Relaxed structures: Pm-3m TmIn3(110) on Fddd TiGe2(010)

4 cells of TmIn3(110) on 5 of TiGe2(010), with [001] along [001]; the film is strained by −2.7% and −4.0% in the plane and +3.2% along its normal. The learned potential PET-MAD placed the film on the substrate, for up to three pairs of terminations. DFT then relaxed up to 6 Å on each side of the interface, with the rest of the substrate held and the rest of the film rigid, and the same atoms of each slab alone.

The interface (60 Ge, 48 In, 30 Ti and 16 Tm atoms), relaxed in r2SCAN+rVV10:
154
Lattice="0 8.7395 0 -12.5391 4.3698 0 0 0 40.32" pbc="T T F"
Ge -6.258 2.191 7.423
Ge -1.242 2.191 7.423
Ge -8.766 6.561 7.423
Ge -3.75 6.561 7.423
Ge -11.273 10.931 7.423
Ti -12.533 4.371 8.138
Ti -7.517 4.371 8.138
Ti -2.502 4.371 8.138
Ti -10.025 8.741 8.138
Ti -5.01 8.741 8.138
Ge -3.752 2.184 8.634
Ge -11.276 6.554 8.634
Ge -6.26 6.554 8.634
Ge -1.245 6.554 8.634
Ge -8.768 10.924 8.634
Ge -10.027 4.365 9.245
Ge -5.012 4.365 9.245
Ge -12.535 8.735 9.245
Ge -7.52 8.735 9.245
Ge -2.504 8.735 9.245
Ti -1.254 2.184 10.193
Ti -8.778 6.554 10.193
Ti -3.762 6.554 10.193
Ti -11.286 10.924 10.193
Ti -6.27 10.924 10.193
Ge -12.537 4.37 10.865
Ge -7.521 4.37 10.865
Ge -2.506 4.37 10.865
Ge -10.029 8.739 10.865
Ge -5.013 8.739 10.865
Ge -3.764 2.185 11.506
Ge -11.288 6.555 11.506
Ge -6.272 6.555 11.506
Ge -1.256 6.555 11.506
Ge -8.78 10.925 11.506
Ti -10.032 4.372 12.23
Ti -5.016 4.372 12.23
Ti 0 4.372 12.23
Ti -7.524 8.742 12.23
Ti -2.508 8.742 12.23
Ge -6.27 2.185 12.964
Ge -1.254 2.185 12.964
Ge -8.777 6.555 12.964
Ge -3.762 6.555 12.964
Ge -11.285 10.924 12.964
Ge 0 0 13.693
Ge -7.524 4.37 13.693
Ge -2.508 4.37 13.693
Ge -10.031 8.739 13.693
Ge -5.016 8.739 13.693
Ti -3.762 2.185 14.431
Ti -11.282 6.559 14.453
Ti -6.267 6.555 14.469
Ti -1.258 6.556 14.469
Ti -8.782 10.921 14.454
Ge -7.535 8.728 15.135
Ge -12.528 8.753 15.135
Ge -10.031 4.371 15.154
Ge -5.005 4.374 15.156
Ge -2.518 8.737 15.156
Ge -1.25 2.19 15.753
Ge -8.764 6.552 15.84
Ge -11.299 10.929 15.84
Ge -6.273 10.921 15.753
Ge -3.762 6.555 15.87
Ti -10.031 8.74 16.549
Ti -12.531 4.385 16.562
Ti -7.531 4.356 16.561
Ti -2.499 4.37 16.604
Ti -5.025 8.741 16.605
Ge -3.762 2.185 17.253
Ge -11.28 6.559 17.323
Ge -8.783 10.921 17.325
Ge -6.264 6.543 17.426
Ge -1.261 6.569 17.424
Ge -10.032 4.37 18.174
Ge -4.961 4.38 18.161
Ge -0.005 4.372 18.216
Ge -7.521 8.739 18.222
Ge -2.563 8.73 18.165
Ti -6.216 2.197 18.379
Ti -1.307 2.174 18.378
Ti -8.776 6.516 18.537
Ti -11.288 10.964 18.538
Ti -3.762 6.555 18.616
Ge -10.034 8.739 19.298
Ge -0.108 0.072 19.372
Ge -7.416 4.301 19.371
Ge -2.352 4.39 19.506
Ge -5.172 8.721 19.506
In -3.767 2.188 20.762
Tm -0.686 6.418 21.096
In -10.038 6.5 21.127
Tm -6.848 6.696 21.096
In -10.034 10.981 21.129
Tm -0.648 2.378 21.292
Tm -6.886 10.734 21.291
In -3.767 6.556 21.377
In -5.297 4.313 22.642
In -2.239 8.8 22.642
In -11.667 4.37 22.704
In -8.406 4.373 22.703
In -8.522 8.698 22.839
In -11.552 8.784 22.839
In -2.206 4.394 22.943
In -5.328 8.719 22.944
Tm -3.768 2.187 24.454
In -0.622 2.175 24.475
Tm -10.047 6.49 24.458
In -6.9 6.517 24.461
Tm -3.767 6.556 24.521
In -0.634 6.596 24.461
In -6.913 10.938 24.475
Tm -10.027 10.993 24.459
In -11.615 4.37 26.137
In -8.459 4.374 26.136
In -5.353 4.361 26.099
In -2.196 4.369 26.137
In -11.599 8.745 26.096
In -8.475 8.738 26.096
In -5.339 8.744 26.138
In -2.183 8.752 26.099
In -3.768 2.187 27.769
Tm -0.633 2.187 27.769
In -10.037 6.557 27.769
Tm -6.903 6.557 27.769
In -3.768 6.557 27.769
Tm -0.633 6.557 27.769
In -10.037 10.927 27.769
Tm -6.903 10.927 27.769
In -11.648 4.374 29.505
In -8.428 4.373 29.5
In -5.378 4.374 29.505
In -2.158 4.373 29.5
In -11.648 8.743 29.505
In -8.428 8.743 29.5
In -5.378 8.743 29.505
In -2.158 8.743 29.5
Tm -3.768 2.188 31.06
Tm -10.038 6.558 31.06
Tm -3.768 6.558 31.06
Tm -10.038 10.927 31.06
In -0.633 2.186 31.299
In -6.903 6.556 31.299
In -0.633 6.556 31.299
In -6.903 10.926 31.299
In -11.664 4.374 32.861
In -8.405 4.374 32.865
In -5.394 4.374 32.861
In -2.135 4.374 32.865
In -11.664 8.744 32.861
In -8.405 8.743 32.865
In -5.394 8.744 32.861
In -2.135 8.743 32.865

The strained slab of Pm-3m TmIn3(110) alone (48 In and 16 Tm atoms), relaxed in r2SCAN+rVV10:
64
Lattice="0 8.7395 0 -12.5391 4.3698 0 0 0 25.6" pbc="T T F"
In -3.773 2.187 6.892
In -10.042 6.557 6.892
In -3.773 6.557 6.892
In -10.042 10.927 6.892
Tm -0.637 2.187 7.19
Tm -6.907 6.557 7.19
Tm -0.637 6.557 7.19
Tm -6.907 10.926 7.19
In -11.555 4.369 8.598
In -8.53 4.374 8.596
In -5.285 4.369 8.598
In -2.26 4.374 8.596
In -11.555 8.739 8.598
In -8.53 8.744 8.596
In -5.285 8.739 8.598
In -2.26 8.744 8.596
In -0.638 2.187 10.34
In -6.907 6.556 10.34
In -0.638 6.556 10.34
In -6.907 10.926 10.34
Tm -3.772 2.187 10.404
Tm -10.042 6.556 10.404
Tm -3.772 6.556 10.404
Tm -10.042 10.926 10.404
In -11.619 4.366 11.984
In -8.466 4.376 11.984
In -5.349 4.366 11.984
In -2.196 4.376 11.984
In -11.619 8.736 11.984
In -8.466 8.746 11.984
In -5.349 8.736 11.984
In -2.196 8.746 11.984
In -3.773 2.186 13.65
Tm -0.638 2.186 13.65
In -10.042 6.556 13.65
Tm -6.908 6.556 13.65
In -3.773 6.556 13.65
Tm -0.638 6.556 13.65
In -10.042 10.926 13.65
Tm -6.908 10.926 13.65
In -11.653 4.373 15.386
In -8.433 4.372 15.381
In -5.383 4.373 15.386
In -2.163 4.372 15.381
In -11.653 8.743 15.386
In -8.433 8.742 15.381
In -5.383 8.743 15.386
In -2.163 8.742 15.381
Tm -3.773 2.187 16.941
Tm -10.043 6.557 16.941
Tm -3.773 6.557 16.941
Tm -10.043 10.927 16.941
In -0.638 2.186 17.18
In -6.908 6.555 17.18
In -0.638 6.555 17.18
In -6.908 10.925 17.18
In -11.669 4.373 18.742
In -8.41 4.373 18.747
In -5.399 4.373 18.742
In -2.14 4.373 18.747
In -11.669 8.743 18.742
In -8.41 8.743 18.747
In -5.399 8.743 18.742
In -2.14 8.743 18.747

The interface (60 Ge, 48 In, 30 Ti and 16 Tm atoms), relaxed in r2SCAN+rVV10:
154
Lattice="0 8.7395 0 -12.5391 4.3698 0 0 0 40.32" pbc="T T F"
Ge -6.258 2.191 7.456
Ge -1.242 2.191 7.456
Ge -8.766 6.561 7.456
Ge -3.75 6.561 7.456
Ge -11.273 10.931 7.456
Ti -12.533 4.371 8.171
Ti -7.517 4.371 8.171
Ti -2.502 4.371 8.171
Ti -10.025 8.741 8.171
Ti -5.01 8.741 8.171
Ge -3.752 2.184 8.667
Ge -11.276 6.554 8.667
Ge -6.26 6.554 8.667
Ge -1.245 6.554 8.667
Ge -8.768 10.924 8.667
Ge -10.027 4.365 9.278
Ge -5.012 4.365 9.278
Ge -12.535 8.735 9.278
Ge -7.52 8.735 9.278
Ge -2.504 8.735 9.278
Ti -1.254 2.184 10.226
Ti -8.778 6.554 10.226
Ti -3.762 6.554 10.226
Ti -11.286 10.924 10.226
Ti -6.27 10.924 10.226
Ge -12.537 4.37 10.898
Ge -7.521 4.37 10.898
Ge -2.506 4.37 10.898
Ge -10.029 8.739 10.898
Ge -5.013 8.739 10.898
Ge -3.764 2.185 11.539
Ge -11.288 6.555 11.539
Ge -6.272 6.555 11.539
Ge -1.256 6.555 11.539
Ge -8.78 10.925 11.539
Ti -10.032 4.372 12.263
Ti -5.016 4.372 12.263
Ti 0 4.372 12.263
Ti -7.524 8.742 12.263
Ti -2.508 8.742 12.263
Ge -6.27 2.185 12.997
Ge -1.254 2.185 12.997
Ge -8.777 6.555 12.997
Ge -3.762 6.555 12.997
Ge -11.285 10.924 12.997
Ge 0 0 13.726
Ge -7.524 4.37 13.726
Ge -2.508 4.37 13.726
Ge -10.031 8.739 13.726
Ge -5.016 8.739 13.726
Ti -3.766 2.188 14.485
Ti -11.285 6.551 14.483
Ti -6.268 6.554 14.521
Ti -1.251 6.556 14.479
Ti -8.771 10.92 14.485
Ge -10.005 4.38 15.171
Ge -5.018 4.362 15.178
Ge -12.537 8.741 15.154
Ge -7.522 8.743 15.18
Ge -2.53 8.728 15.168
Ge -1.256 2.195 15.813
Ge -11.275 10.918 15.815
Ge -6.269 2.184 15.872
Ge -3.776 6.524 15.9
Ge -8.761 6.58 15.909
Ti 0.001 0 16.492
Ti -7.524 4.373 16.581
Ti -5.011 8.733 16.57
Ti -10.034 8.752 16.646
Ti -2.501 4.355 16.654
Ge -1.241 6.55 17.32
Ge -11.291 6.555 17.33
Ge -3.782 2.197 17.364
Ge -6.266 6.554 17.404
Ge -8.756 10.912 17.369
Ge -2.504 8.745 18.047
Ge -10.032 4.358 18.083
Ge -12.534 8.735 18.182
Ge -5.048 4.399 18.269
Ge -7.487 8.715 18.265
Ti -1.213 2.172 18.484
Ti -11.333 10.931 18.486
Ti -6.259 2.183 18.596
Ti -3.662 6.538 18.648
Ti -8.862 6.567 18.666
Ge -0.01 8.736 19.215
Ge -7.609 4.34 19.382
Ge -4.915 8.765 19.358
Ge -2.509 4.273 19.515
Ge -10.02 8.832 19.5
In -11.096 6.414 20.736
In -1.349 6.667 20.735
In -4.601 2.331 20.996
In -7.824 10.783 21.029
In -7.661 6.573 21.2
In -4.772 6.588 21.219
In -10.823 10.956 21.242
In -1.587 2.164 21.264
In -12.476 8.747 22.59
In -6.236 4.332 22.736
In -12.479 4.373 22.775
Tm -9.379 4.433 22.844
Tm -3.076 4.52 22.761
Tm -9.344 8.621 22.79
In -6.181 8.802 22.756
Tm -3.04 8.698 22.858
In -4.629 2.208 24.437
In -7.783 10.935 24.441
In -1.52 2.244 24.455
In -10.962 6.572 24.451
In -7.754 6.555 24.486
In -4.655 6.568 24.493
In -1.454 6.552 24.454
In -10.895 10.89 24.458
Tm -12.476 4.38 26.119
In -9.34 4.385 26.112
Tm -6.195 4.373 26.141
In -3.064 4.392 26.097
Tm -12.475 8.749 26.137
In -9.347 8.736 26.101
In -3.071 8.747 26.113
Tm -6.216 8.759 26.136
In -4.638 2.196 27.781
In -1.504 2.196 27.781
In -10.908 6.565 27.781
In -7.773 6.565 27.781
In -4.638 6.565 27.781
In -1.504 6.565 27.781
In -10.908 10.935 27.781
In -7.773 10.935 27.781
Tm -9.338 4.38 29.385
Tm -3.068 4.38 29.385
Tm -9.338 8.749 29.385
Tm -3.068 8.749 29.385
In -12.474 4.38 29.462
In -6.205 4.38 29.462
In -12.474 8.75 29.462
In -6.205 8.75 29.462
In -4.587 2.196 31.198
In -1.553 2.196 31.204
In -10.856 6.566 31.198
In -7.823 6.566 31.204
In -4.587 6.566 31.198
In -1.553 6.566 31.204
In -10.856 10.935 31.198
In -7.823 10.935 31.204
Tm -12.47 4.38 32.703
Tm -6.2 4.38 32.703
Tm -12.47 8.749 32.703
Tm -6.2 8.749 32.703
In -9.335 4.384 32.908
In -3.065 4.384 32.908
In -9.335 8.753 32.908
In -3.065 8.753 32.908

The strained slab of Pm-3m TmIn3(110) alone (48 In and 16 Tm atoms), relaxed in r2SCAN+rVV10:
64
Lattice="0 8.7395 0 -12.5391 4.3698 0 0 0 25.6" pbc="T T F"
In -4.669 2.16 6.898
In -1.452 2.224 6.896
In -10.939 6.532 6.898
In -4.669 6.524 6.898
In -7.722 6.587 6.896
In -1.453 6.584 6.897
In -10.939 10.892 6.897
In -7.722 10.961 6.896
In -12.466 4.373 8.396
In -6.196 4.373 8.408
In -12.466 8.743 8.412
In -6.196 8.743 8.399
Tm -9.331 4.373 8.719
Tm -3.061 4.373 8.722
Tm -9.331 8.743 8.72
Tm -3.061 8.743 8.718
In -4.688 2.191 10.263
In -1.435 2.183 10.262
In -10.957 6.56 10.263
In -7.705 6.555 10.263
In -4.688 6.563 10.263
In -1.435 6.556 10.263
In -10.957 10.933 10.262
In -7.705 10.923 10.262
In -9.331 4.373 11.9
In -3.061 4.373 11.9
In -9.331 8.743 11.9
In -3.061 8.743 11.9
Tm -12.466 4.373 12.003
Tm -6.196 4.373 12.002
Tm -12.466 8.743 12.002
Tm -6.196 8.743 12.003
In -4.63 2.188 13.619
In -1.495 2.188 13.619
In -10.899 6.558 13.619
In -7.764 6.558 13.619
In -4.63 6.558 13.619
In -1.495 6.558 13.619
In -10.899 10.928 13.619
In -7.764 10.928 13.619
Tm -9.329 4.372 15.223
Tm -3.06 4.372 15.223
Tm -9.329 8.742 15.223
Tm -3.06 8.742 15.223
In -12.466 4.372 15.301
In -6.196 4.372 15.301
In -12.466 8.742 15.301
In -6.196 8.742 15.301
In -4.578 2.188 17.037
In -1.545 2.188 17.043
In -10.848 6.558 17.037
In -7.814 6.558 17.043
In -4.578 6.558 17.037
In -1.545 6.558 17.043
In -10.848 10.928 17.037
In -7.814 10.928 17.043
Tm -12.461 4.372 18.541
Tm -6.192 4.372 18.541
Tm -12.461 8.742 18.541
Tm -6.192 8.742 18.541
In -9.326 4.376 18.746
In -3.057 4.376 18.746
In -9.326 8.746 18.746
In -3.057 8.746 18.746
